Relaxed structures from a DFT study of interstitial O in amorphous In-Ga-Zn oxide (In:Ga:Zn = 1:2:1)

They can include metastable forms and reference structures, such as a clean host or a free molecule. Learned potentials proposed many of the starting structures, and made any amorphous part.

A periodic cell (Ga36In18O100Zn18), relaxed in r2SCAN:
172
Lattice="12.8828 0 0 0 12.8828 0 0 0 12.8828" pbc="T T T"
O 12.804 10.354 0.067
Ga 10.957 11.153 0.064
O 3.695 5.597 0.387
O 9.285 12.161 0.53
O 3.337 2.629 0.585
Ga 1.149 9.176 0.707
O 12.725 5.222 0.835
Zn 4.798 1.29 0.934
O 9.372 6.792 0.896
In 1.734 6.289 1.037
Ga 4.606 7.215 0.951
O 6.403 6.683 1.215
O 8.693 2.148 1.256
In 11.05 8.017 1.283
O 10.288 9.928 1.257
In 8.229 10.386 1.283
O 6.774 11.881 1.319
Zn 12.231 0.948 1.391
Ga 9.309 3.925 1.428
Ga 2.284 11.995 1.421
Ga 6.197 4.805 1.523
Ga 5.139 11.073 1.495
O 2.38 10.182 1.603
O 4.003 12.517 1.823
O 0.305 7.984 1.874
O 3.192 7.493 2.08
O 0.991 0.092 2.255
O 7.846 4.668 2.266
Zn 3.272 3.738 2.379
Zn 8.124 6.96 2.392
O 5.226 9.51 2.431
O 5.887 1.696 2.49
Ga 7.698 1.443 2.648
Ga 12.545 4.461 2.559
O 10.619 4.052 2.699
O 1.73 4.915 2.682
O 12.801 2.633 2.874
O 4.934 4.721 2.879
O 8.034 9.052 2.903
O 11.091 0.52 2.986
Zn 3.343 9.15 3.013
Ga 1.315 1.576 3.44
O 11.086 8.057 3.451
O 2.972 2.284 3.608
Ga 12.868 8.518 3.658
O 8.112 12.832 3.732
Zn 12.633 11.916 3.832
Zn 4.61 1.228 3.926
Ga 6.395 9.048 3.893
In 10.76 2.367 3.967
O 0.589 10.203 4.039
O 10.799 10.895 3.989
O 8.468 2.538 4.092
O 12.387 5.506 4.096
O 8.811 6.494 4.071
Ga 9.875 12.413 4.094
Zn 8.27 4.496 4.264
Ga 5.159 5.701 4.428
O 5.373 7.546 4.409
In 9.614 9.249 4.535
In 1.553 5.745 4.607
Zn 10.718 6.261 4.625
O 5.992 10.654 4.844
O 3.513 12.655 4.772
O 0.635 0.609 4.855
O 1.135 7.743 4.908
O 3.398 9.6 4.897
O 6.644 5.09 5.365
O 3.556 5.823 5.446
Ga 4.313 11.14 5.437
O 10.052 0.738 5.548
O 7.635 8.773 5.464
In 7.839 1.067 5.658
O 5.648 1.74 5.66
O 1.408 4.017 5.791
O 11.311 2.972 5.885
In 1.421 9.657 5.931
Ga 2.074 0.232 5.958
O 9.403 5.004 5.976
O 10.26 7.822 6.04
In 8.17 6.783 6.086
In 4.053 7.863 6.12
O 9.08 10.971 6.065
Ga 7.266 10.653 6.209
Zn 6.396 3.49 6.5
O 1.45 11.609 6.738
In 3.111 3.575 6.838
Ga 12.843 3.564 6.788
O 6.88 12.49 6.821
Ga 11.34 1.159 6.915
Ga 4.876 0.679 7.037
O 3.063 1.436 7.035
O 8.023 2.616 7.178
Ga 9.809 3.76 7.219
O 12.62 9.454 7.201
O 4.404 11.728 7.188
O 0.223 1.773 7.371
O 2.906 9.073 7.402
O 5.394 7.181 7.538
Ga 11.05 8.56 7.501
O 4.92 3.943 7.596
O 11.339 12.294 7.559
Ga 9.726 11.415 7.741
O 11.907 4.694 7.863
O 6.809 9.974 7.873
O 10.391 2.184 8.171
O 8.047 7.116 8.179
In 0.074 11.243 8.299
Ga 6.602 8.267 8.41
O 1.965 3.804 8.604
Zn 5.234 5.514 8.604
O 10.161 9.817 8.574
In 6.153 11.723 8.841
O 5.457 0.922 8.854
O 11.113 7.373 8.942
Ga 3.137 10.158 8.884
O 8.671 12.444 8.929
O 9.337 4.409 8.967
In 8.559 1.679 9.102
In 1.236 1.763 9.17
Ga 12.131 5.898 9.199
Ga 8.363 5.849 9.497
O 1.789 11.252 9.483
O 0.96 6.448 9.707
Zn 10.819 3.419 9.869
Ga 2.265 5.083 9.871
O 6.685 5.187 9.912
O 3.863 5.983 9.94
O 4.458 10.975 9.857
O 12.796 0.056 10.032
O 5.911 8.392 10.097
O 2.872 8.7 10.109
Ga 4.537 1.555 10.321
O 12.641 2.729 10.321
O -0.001 9.446 10.259
O 2.717 1.3 10.502
In 10.873 8.805 10.5
Ga 4.263 7.628 10.618
Ga 1.203 8.103 10.585
Zn 8.86 11.509 10.65
O 4.633 3.361 10.686
O 6.956 11.156 10.738
O 7.507 2.313 10.797
O 11.521 5.13 10.796
O 10.184 1.778 10.861
Ga 6.436 3.773 11.034
O 8.85 6.68 11.06
Ga 11.892 1.159 11.263
O 10.384 10.627 11.265
In 0.629 11.393 11.278
Zn 3.788 11.886 11.428
O 2.042 4.352 11.553
Ga 6.018 9.633 11.574
O 5.061 0.659 11.899
In 0.007 4.009 12.036
Ga 10.269 5.958 12.081
O 11.329 7.533 12.125
Zn 8.867 1.91 12.251
Ga 3.837 4.034 12.296
O 4.81 8.109 12.28
Zn 6.602 12.403 12.286
O 8.61 12.768 12.255
Zn 2.029 1.532 12.371
O 1.572 7.822 12.392
O 2.161 12.363 12.459
O 9.855 4.229 12.62
Zn 7.784 7.335 12.586
O 7.502 9.198 12.605
O 4.913 10.777 12.564
O 11.843 12.744 12.638
O 0.166 2.049 12.782
O 5.882 3.987 12.812

A periodic cell (Ga36In18O100Zn18), relaxed in HSE06:
172
Lattice="12.8828 0 0 0 12.8828 0 0 0 12.8828" pbc="T T T"
O 12.799 10.375 0.036
Ga 10.94 11.173 0.057
O 3.663 5.568 0.382
O 9.235 12.138 0.494
O 3.345 2.618 0.573
Ga 1.12 9.18 0.685
O 12.763 5.205 0.844
Zn 4.793 1.271 0.933
O 9.375 6.814 0.908
Ga 4.599 7.163 0.922
In 1.73 6.298 1.056
O 6.399 6.665 1.213
O 8.693 2.14 1.258
In 11.027 8.051 1.283
O 10.286 9.955 1.26
In 8.222 10.367 1.279
O 6.765 11.841 1.309
Zn 12.237 0.971 1.436
Ga 9.333 3.901 1.43
Ga 2.269 11.976 1.399
Ga 6.222 4.787 1.515
Ga 5.132 11.054 1.482
O 2.352 10.168 1.591
O 3.991 12.49 1.77
O 0.277 8.003 1.859
O 3.205 7.483 2.055
O 1.006 0.088 2.251
O 7.869 4.662 2.252
Zn 3.287 3.752 2.376
Zn 8.139 6.938 2.408
O 5.228 9.523 2.449
O 5.905 1.682 2.474
Ga 12.566 4.447 2.565
Ga 7.712 1.46 2.673
O 10.644 4.017 2.697
O 1.744 4.926 2.694
O 12.827 2.622 2.868
O 4.961 4.727 2.871
O 8.042 9.04 2.897
Zn 3.351 9.141 2.985
O 11.104 0.532 3.061
Ga 1.342 1.568 3.43
O 11.074 8.069 3.445
O 2.992 2.28 3.582
Ga 12.853 8.53 3.643
Zn 12.635 11.931 3.848
O 8.12 12.861 3.769
Zn 4.632 1.244 3.93
Ga 6.417 9.05 3.891
In 10.768 2.379 4.008
O 0.57 10.205 4.044
O 10.777 10.906 4.017
O 8.489 2.55 4.103
O 12.402 5.495 4.094
O 8.825 6.464 4.087
Ga 9.874 12.432 4.157
Zn 8.274 4.493 4.288
Ga 5.179 5.712 4.419
O 5.426 7.551 4.417
In 9.621 9.26 4.541
In 1.563 5.754 4.607
Zn 10.74 6.276 4.622
O 3.545 12.62 4.723
O 0.685 0.614 4.855
O 1.106 7.741 4.886
O 3.404 9.577 4.882
O 6.013 10.635 4.853
O 6.65 5.09 5.37
O 3.561 5.889 5.389
Ga 4.326 11.115 5.409
O 7.683 8.783 5.464
O 10.046 0.776 5.594
O 5.65 1.731 5.637
In 7.838 1.089 5.687
O 1.46 4.042 5.809
Ga 2.132 0.193 5.917
O 11.387 2.99 5.896
In 1.427 9.629 5.908
O 9.429 5.015 6.017
O 10.281 7.84 6.041
In 8.206 6.792 6.089
In 4.065 7.865 6.098
O 9.079 11.013 6.083
Ga 7.275 10.671 6.216
Zn 6.384 3.491 6.515
O 1.47 11.583 6.685
Ga 0.039 3.555 6.809
O 6.851 12.494 6.828
In 3.107 3.489 6.868
Ga 4.925 0.643 7.011
Ga 11.318 1.22 6.961
O 3.106 1.395 6.982
O 7.907 2.542 7.228
O 12.627 9.465 7.185
O 4.399 11.705 7.153
Ga 10.087 3.954 7.308
O 0.224 1.781 7.42
O 2.895 9.051 7.381
O 5.379 7.206 7.533
Ga 11.063 8.575 7.504
O 4.886 3.98 7.563
O 11.345 12.343 7.585
O 11.917 4.742 7.804
Ga 9.739 11.442 7.751
O 6.813 9.981 7.868
O 10.374 2.275 8.187
O 8.035 7.128 8.173
In 0.081 11.27 8.213
Ga 6.594 8.278 8.393
O 1.915 3.784 8.591
Zn 5.22 5.532 8.582
O 10.188 9.841 8.567
In 6.089 11.691 8.834
O 5.423 0.881 8.854
O 11.121 7.393 8.947
Ga 3.092 10.131 8.866
O 8.702 12.475 8.926
In 8.527 1.695 9.046
O 9.413 4.516 9.001
In 1.162 1.776 9.245
Ga 12.097 5.894 9.219
O 1.734 11.232 9.432
Ga 8.339 5.882 9.507
O 0.941 6.423 9.699
Ga 2.252 5.069 9.849
O 4.396 10.968 9.833
O 6.679 5.173 9.877
O 3.84 5.979 9.917
O 12.792 0.081 10.101
Zn 10.694 3.437 10.062
O 5.891 8.395 10.074
O 2.852 8.679 10.099
Ga 4.516 1.533 10.312
O 0.012 9.414 10.278
O 12.578 2.761 10.352
O 2.696 1.31 10.494
In 10.896 8.832 10.499
Ga 4.253 7.621 10.593
Ga 1.196 8.066 10.591
Zn 8.843 11.513 10.626
O 4.634 3.335 10.683
O 6.933 11.129 10.702
O 7.528 2.344 10.767
O 11.53 5.157 10.827
O 10.17 1.752 10.914
Ga 6.426 3.773 11.013
O 8.812 6.662 11.089
In 0.625 11.369 11.237
Ga 11.881 1.168 11.33
O 10.374 10.636 11.261
Zn 3.789 11.858 11.438
O 2.045 4.322 11.518
Ga 6.029 9.601 11.564
O 5.049 0.633 11.882
In 0.026 4.015 12.046
Ga 10.254 5.987 12.098
O 11.295 7.565 12.13
Zn 8.806 1.853 12.255
Ga 3.829 4.014 12.283
O 4.827 8.056 12.255
Zn 6.57 12.347 12.273
O 8.566 12.729 12.251
Zn 2.031 1.511 12.373
O 1.557 7.808 12.398
O 2.144 12.332 12.436
O 4.918 10.733 12.55
O 9.89 4.253 12.636
Zn 7.759 7.322 12.611
O 7.505 9.191 12.599
O 11.788 12.781 12.716
O 0.177 2.054 12.782
O 5.884 4.01 12.79

A periodic cell (Ga36In18O100Zn18, charge -1, net moment 1 μB), relaxed in r2SCAN:
172
Lattice="12.8828 0 0 0 12.8828 0 0 0 12.8828" pbc="T T T"
O 0.384 2.256 0.228
O 12.849 10.479 0.225
Ga 11.017 11.077 0.177
O 3.375 2.561 0.615
O 3.568 5.409 0.634
Ga 1.141 9.229 0.833
Zn 4.805 1.233 0.931
O 12.631 5.311 0.94
O 10.304 9.483 0.906
Ga 4.572 7.026 1.029
In 8.311 10.11 1.029
O 6.828 11.602 0.976
O 9.556 11.906 1.042
In 1.662 6.302 1.115
O 9.573 6.279 1.09
Zn 12.344 0.957 1.284
O 8.776 2.262 1.317
In 11.144 7.669 1.31
Ga 5.18 10.901 1.273
O 6.393 6.612 1.363
Ga 9.398 4.116 1.488
Ga 2.37 12.021 1.466
Ga 6.179 4.713 1.606
O 4.154 12.396 1.715
O 2.34 10.221 1.771
O 0.317 8.011 1.975
O 1.169 0.286 2.148
O 3.172 7.531 2.059
O 7.801 4.531 2.349
Zn 8.161 6.951 2.323
Zn 3.229 3.778 2.386
O 5.238 9.456 2.379
O 5.844 1.834 2.456
Ga 7.665 1.768 2.68
Ga 12.529 4.507 2.693
O 11.211 0.59 2.807
O 10.631 4.075 2.831
O 1.686 4.955 2.763
O 8.036 8.99 2.799
Ga 9.702 12.379 2.822
O 4.914 4.709 2.965
Zn 3.406 9.144 3.06
O 12.816 2.75 3.2
O 8.122 0.125 3.503
Ga 1.315 1.593 3.473
O 11.055 8.086 3.478
O 2.953 2.369 3.703
Ga 12.809 8.581 3.743
O 10.533 11.011 3.69
Ga 6.419 9.042 3.818
Zn 4.609 1.345 3.952
In 10.808 2.319 4.024
O 12.387 5.678 4.145
O 8.79 6.509 4.061
Zn 12.241 11.982 4.12
O 8.459 2.604 4.218
Zn 8.301 4.557 4.318
O 0.318 10.292 4.263
O 5.339 7.584 4.392
Ga 5.157 5.731 4.477
In 9.62 9.322 4.504
In 1.548 5.832 4.659
Zn 10.68 6.309 4.685
O 3.481 12.683 4.704
O 6.057 10.671 4.777
O 0.597 0.557 4.855
O 1.21 7.854 4.9
O 3.412 9.687 4.931
O 6.635 5.124 5.411
O 7.637 8.78 5.386
Ga 4.401 11.232 5.361
O 10.274 0.782 5.466
O 3.548 5.885 5.492
In 8.125 0.917 5.576
O 5.652 1.696 5.635
Ga 2.059 0.202 5.924
O 11.232 3.203 5.909
O 1.34 4.162 5.892
In 1.431 9.711 5.991
O 9.368 5.108 6.054
In 8.152 6.838 6.097
In 4.062 7.934 6.117
O 10.254 7.891 6.074
O 9.187 10.807 6.138
Ga 7.344 10.615 6.164
Zn 6.416 3.404 6.38
O 7.109 12.438 6.749
In 3.047 3.603 6.831
Ga 12.762 3.64 6.827
O 1.506 11.632 6.843
Ga 11.364 1.123 6.926
Ga 4.797 0.816 7.036
O 2.985 1.458 7.018
O 8.044 2.561 7.105
Ga 9.706 3.696 7.133
O 4.539 11.851 7.098
O 12.663 9.414 7.323
O 0.189 1.837 7.372
O 4.91 3.867 7.488
O 5.448 7.196 7.465
O 2.931 9.083 7.466
O 11.376 12.253 7.545
Ga 11.025 8.595 7.565
O 6.795 9.973 7.827
Ga 9.745 11.422 7.77
O 10.401 2.17 8.134
O 11.993 4.653 8.126
O 8.071 7.14 8.231
Zn 5.176 5.486 8.426
Ga 6.613 8.276 8.392
In 0.098 11.224 8.375
O 1.979 3.774 8.662
O 10.189 9.856 8.675
In 6.234 11.808 8.719
O 5.449 0.984 8.83
O 9.266 4.328 8.931
O 8.715 12.522 8.916
O 11.064 7.417 9.026
Ga 3.177 10.115 8.974
In 8.538 1.785 9.106
In 1.235 1.778 9.17
Ga 12.12 5.992 9.336
Ga 8.285 5.761 9.465
O 1.834 11.193 9.585
Zn 10.971 3.438 9.679
O 3.796 6.002 9.733
O 6.556 5.18 9.789
O 0.957 6.512 9.803
O 4.557 11.008 9.786
Ga 2.223 5.089 9.899
O 12.774 12.846 9.909
O 5.858 8.452 10.049
Ga 4.506 1.532 10.333
O 2.926 8.706 10.258
O 12.877 9.474 10.421
O 2.688 1.267 10.519
O 12.644 2.571 10.479
Ga 4.296 7.544 10.573
In 10.842 8.884 10.602
O 10.105 1.816 10.707
O 4.556 3.341 10.725
Ga 1.222 8.146 10.692
O 7.023 11.313 10.677
Zn 8.965 11.767 10.698
O 7.476 2.436 10.805
O 11.49 5.064 10.827
Ga 11.7 1.003 11.025
Ga 6.343 3.84 11.013
O 8.549 6.349 11.204
Ga 6.119 9.826 11.342
O 10.414 10.759 11.318
In 0.637 11.44 11.35
Zn 3.831 11.807 11.425
O 1.986 4.41 11.595
O 5.065 0.579 11.873
O 8.63 0.231 12.113
In 12.798 3.989 12.148
Ga 10.12 5.84 12.077
O 11.179 7.411 12.05
O 5.066 7.363 12.192
Zn 6.789 12.656 12.231
Zn 8.952 2.207 12.256
Ga 3.762 3.988 12.347
Zn 7.084 7.138 12.274
O 7.47 9.029 12.346
Zn 2.011 1.503 12.426
O 4.714 10.36 12.434
O 1.536 7.874 12.503
O 2.224 12.325 12.476
O 11.897 12.79 12.505
O 9.961 4.031 12.622
O 5.838 4.096 12.8

A periodic cell (Ga36In18O100Zn18, charge -1, net moment 1 μB), relaxed in r2SCAN:
172
Lattice="12.8828 0 0 0 12.8828 0 0 0 12.8828" pbc="T T T"
O 12.825 10.397 0.227
Ga 10.985 11.036 0.195
O 3.294 2.521 0.579
O 3.577 5.335 0.709
Ga 1.145 9.192 0.839
Zn 4.772 1.232 0.93
O 12.674 5.232 0.911
Ga 4.571 6.992 1.041
O 10.271 9.485 0.988
In 8.277 10.106 1.035
O 6.805 11.604 0.97
O 9.517 11.899 1.048
In 1.665 6.281 1.117
O 9.573 6.282 1.114
Zn 12.312 0.881 1.278
O 8.81 2.264 1.337
In 11.129 7.684 1.338
Ga 5.166 10.891 1.265
O 6.39 6.592 1.368
Ga 2.364 12.001 1.441
Ga 9.404 4.132 1.497
Ga 6.18 4.692 1.625
O 4.14 12.386 1.702
O 2.315 10.212 1.791
O 1.223 0.385 2.018
O 3.17 7.528 2.05
O 0.317 7.977 1.99
Zn 8.149 6.953 2.332
O 5.84 1.85 2.435
Zn 3.245 3.827 2.405
O 7.804 4.522 2.363
O 5.228 9.462 2.392
Ga 7.665 1.778 2.677
Ga 12.527 4.504 2.693
O 11.199 0.555 2.817
O 1.677 4.965 2.785
O 8.013 8.986 2.81
Ga 9.67 12.361 2.825
O 10.629 4.088 2.85
O 12.809 2.708 3.04
O 4.939 4.706 3.009
Zn 3.404 9.138 3.069
Ga 1.334 1.607 3.422
O 8.103 0.133 3.509
O 11.062 8.082 3.502
O 2.966 2.386 3.679
Ga 12.811 8.59 3.749
O 10.5 11.004 3.71
Ga 6.407 9.047 3.835
Zn 4.623 1.363 3.951
In 10.797 2.304 3.998
O 8.79 6.52 4.07
O 8.462 2.604 4.223
O 12.385 5.663 4.152
Zn 12.188 11.983 4.16
Zn 8.312 4.56 4.325
O 0.303 10.307 4.268
O 5.318 7.591 4.406
Ga 5.173 5.737 4.513
In 9.607 9.308 4.511
In 1.541 5.849 4.672
Zn 10.684 6.304 4.701
O 3.492 12.703 4.694
O 0.617 0.559 4.786
O 6.059 10.675 4.791
O 1.213 7.87 4.911
O 3.407 9.702 4.939
O 6.656 5.136 5.439
O 7.629 8.776 5.402
Ga 4.402 11.248 5.361
O 10.281 0.761 5.457
O 3.549 5.874 5.517
In 8.126 0.92 5.585
O 5.672 1.701 5.634
O 1.35 4.133 5.84
Ga 2.059 0.239 5.899
O 11.25 3.166 5.884
O 9.394 5.109 6.046
In 1.425 9.743 5.996
In 8.166 6.838 6.113
In 4.051 7.944 6.134
O 10.255 7.897 6.087
Ga 7.349 10.612 6.18
O 9.193 10.795 6.161
Zn 6.448 3.404 6.402
In 3.075 3.648 6.794
Ga 12.777 3.641 6.803
O 1.503 11.677 6.831
O 7.129 12.433 6.766
Ga 11.367 1.147 6.912
Ga 4.795 0.837 7.035
O 2.99 1.491 6.995
O 8.07 2.559 7.116
Ga 9.73 3.706 7.134
O 4.542 11.873 7.094
O 0.212 1.831 7.321
O 12.659 9.466 7.325
O 4.933 3.864 7.49
O 5.435 7.198 7.479
O 2.912 9.09 7.47
Ga 11.031 8.629 7.564
O 11.377 12.287 7.569
O 6.781 9.973 7.84
Ga 9.75 11.438 7.783
O 11.965 4.713 8.023
O 10.424 2.192 8.135
O 8.058 7.136 8.241
Zn 5.194 5.477 8.442
Ga 6.602 8.276 8.404
In 0.107 11.287 8.378
O 2.001 3.802 8.613
O 10.195 9.875 8.686
In 6.223 11.818 8.718
O 5.445 0.99 8.828
O 9.268 4.337 8.93
O 8.734 12.541 8.935
O 11.064 7.431 9.011
Ga 3.155 10.103 8.988
In 1.267 1.784 9.117
In 8.599 1.79 9.139
Ga 12.11 5.992 9.292
Ga 8.286 5.763 9.48
O 1.81 11.18 9.594
Zn 10.964 3.452 9.682
O 3.792 6.009 9.709
O 6.562 5.175 9.821
O 0.944 6.498 9.799
O 4.547 10.995 9.782
Ga 2.227 5.089 9.875
O 12.834 0.059 9.983
O 5.852 8.443 10.069
Ga 4.506 1.531 10.331
O 12.711 2.74 10.309
O 2.91 8.696 10.269
O 12.861 9.456 10.433
O 2.694 1.274 10.498
Ga 4.285 7.537 10.575
In 10.828 8.859 10.599
O 4.572 3.339 10.732
Ga 1.205 8.128 10.7
O 7.017 11.327 10.673
Zn 8.981 11.792 10.713
O 10.225 1.846 10.773
O 7.522 2.439 10.819
O 11.461 5.107 10.804
Ga 6.361 3.821 11.035
Ga 11.893 1.169 11.199
O 8.555 6.384 11.206
Ga 6.109 9.845 11.333
O 10.319 10.673 11.37
In 0.579 11.416 11.363
Zn 3.815 11.796 11.413
O 2.014 4.44 11.594
O 5.053 0.574 11.873
O 8.619 0.248 12.116
In 12.825 4.028 12.064
Ga 10.117 5.859 12.087
O 11.182 7.42 12.088
O 5.037 7.273 12.189
Zn 6.783 12.668 12.232
Zn 9.012 2.201 12.273
Zn 7.058 7.135 12.259
Zn 1.988 1.443 12.399
Ga 3.764 3.959 12.354
O 7.422 9.024 12.368
O 4.692 10.343 12.43
O 1.547 7.837 12.507
O 2.205 12.283 12.452
O 11.861 12.673 12.523
O 9.95 4.058 12.629
O 0.124 2.053 12.74
O 5.833 4.047 12.827

A periodic cell (Ga36In18O100Zn18, charge -1, net moment 1 μB), relaxed in HSE06:
172
Lattice="12.8828 0 0 0 12.8828 0 0 0 12.8828" pbc="T T T"
O 12.815 10.415 0.231
Ga 10.969 11.042 0.2
O 3.291 2.513 0.568
O 3.563 5.333 0.692
Ga 1.117 9.196 0.838
Zn 4.759 1.227 0.929
O 12.716 5.199 0.916
Ga 4.565 6.966 1.025
O 10.272 9.507 1.029
In 8.285 10.115 1.049
O 6.806 11.591 0.95
O 9.508 11.914 1.049
In 1.667 6.29 1.144
O 9.586 6.299 1.129
Zn 12.311 0.86 1.269
O 8.791 2.265 1.334
In 11.111 7.71 1.348
Ga 5.17 10.888 1.257
O 6.387 6.591 1.357
Ga 2.353 11.987 1.415
Ga 9.403 4.119 1.507
Ga 6.191 4.696 1.616
O 4.127 12.371 1.664
O 2.296 10.206 1.784
O 1.229 0.385 1.997
O 3.186 7.521 2.046
O 0.297 7.98 1.99
Zn 8.155 6.952 2.344
O 5.848 1.833 2.427
Zn 3.251 3.837 2.416
O 7.81 4.538 2.359
O 5.232 9.495 2.414
Ga 7.667 1.77 2.683
Ga 12.538 4.495 2.697
O 11.2 0.565 2.822
O 10.643 4.063 2.84
O 1.691 4.978 2.803
O 8.012 8.986 2.808
Ga 9.678 12.364 2.823
O 4.95 4.724 2.997
O 12.821 2.712 3.072
Zn 3.41 9.142 3.053
Ga 1.34 1.597 3.406
O 8.118 0.139 3.519
O 11.06 8.093 3.514
O 2.97 2.373 3.659
O 10.494 11.017 3.73
Ga 12.809 8.587 3.753
Ga 6.422 9.055 3.841
Zn 4.635 1.367 3.95
In 10.803 2.305 4.007
O 12.392 5.661 4.144
O 8.8 6.516 4.08
O 8.456 2.607 4.222
Zn 12.196 11.971 4.163
Zn 8.302 4.564 4.332
O 0.308 10.295 4.275
O 5.348 7.603 4.419
Ga 5.179 5.752 4.507
In 9.62 9.318 4.525
In 1.54 5.855 4.68
Zn 10.695 6.312 4.702
O 3.523 12.684 4.668
O 0.647 0.542 4.771
O 6.085 10.669 4.807
O 1.196 7.864 4.916
O 3.417 9.691 4.939
Ga 4.42 11.232 5.342
O 6.653 5.141 5.436
O 7.663 8.779 5.403
O 10.268 0.792 5.469
O 3.549 5.913 5.485
In 8.125 0.93 5.591
O 5.698 1.694 5.629
Ga 2.095 0.216 5.862
O 11.253 3.168 5.896
O 1.354 4.179 5.886
In 1.431 9.729 5.992
O 9.396 5.109 6.053
In 8.205 6.85 6.115
In 4.053 7.941 6.127
O 10.276 7.909 6.101
Ga 7.372 10.616 6.192
O 9.212 10.785 6.18
Zn 6.446 3.409 6.402
In 3.054 3.617 6.817
Ga 12.771 3.659 6.815
O 1.537 11.668 6.807
O 7.161 12.433 6.785
Ga 11.363 1.184 6.914
O 3.011 1.486 6.938
Ga 4.805 0.84 7.016
O 8.07 2.562 7.134
Ga 9.714 3.714 7.149
O 4.56 11.881 7.062
O 0.212 1.854 7.334
O 12.67 9.495 7.326
O 4.911 3.884 7.458
O 5.399 7.211 7.5
O 2.904 9.077 7.458
O 11.394 12.315 7.544
Ga 11.053 8.646 7.574
O 6.772 9.968 7.832
Ga 9.778 11.451 7.783
O 11.978 4.727 8.042
O 10.422 2.214 8.145
O 8.034 7.127 8.232
In 0.124 11.333 8.328
Zn 5.184 5.475 8.445
Ga 6.588 8.275 8.396
O 2.011 3.788 8.632
O 10.227 9.895 8.694
In 6.156 11.791 8.691
O 5.415 0.971 8.818
O 9.277 4.367 8.932
O 8.792 12.551 8.943
O 11.089 7.449 9.019
Ga 3.111 10.075 8.986
In 1.228 1.805 9.141
In 8.619 1.771 9.144
Ga 12.108 5.994 9.314
Ga 8.273 5.769 9.485
O 1.759 11.146 9.58
Zn 10.945 3.472 9.707
O 3.794 6 9.73
O 6.563 5.153 9.816
O 0.945 6.485 9.821
O 4.49 10.998 9.751
Ga 2.229 5.085 9.88
O 12.827 0.069 9.987
O 5.85 8.449 10.066
Ga 4.484 1.52 10.319
O 12.694 2.754 10.323
O 2.901 8.674 10.268
O 2.674 1.275 10.479
O 12.867 9.429 10.487
Ga 4.289 7.536 10.572
In 10.85 8.856 10.606
O 6.989 11.313 10.631
O 4.576 3.318 10.739
Ga 1.207 8.108 10.728
Zn 8.96 11.726 10.682
O 10.221 1.856 10.786
O 7.525 2.43 10.801
O 11.469 5.118 10.832
Ga 6.358 3.803 11.029
Ga 11.882 1.175 11.203
O 8.549 6.386 11.207
Ga 6.127 9.825 11.341
In 0.552 11.409 11.349
O 10.286 10.633 11.396
Zn 3.809 11.779 11.41
O 2.018 4.413 11.583
O 5.034 0.566 11.854
O 8.591 0.232 12.08
In 12.843 4.026 12.067
Ga 10.107 5.871 12.103
O 11.159 7.432 12.107
O 5.039 7.294 12.188
Zn 6.746 12.625 12.2
Zn 8.998 2.227 12.272
Zn 7.064 7.145 12.275
Zn 1.98 1.433 12.389
Ga 3.761 3.948 12.352
O 7.44 9.034 12.377
O 4.712 10.341 12.418
O 2.185 12.263 12.429
O 1.544 7.832 12.531
O 11.845 12.668 12.509
O 9.917 4.082 12.637
O 0.112 2.048 12.73
O 5.834 4.056 12.819
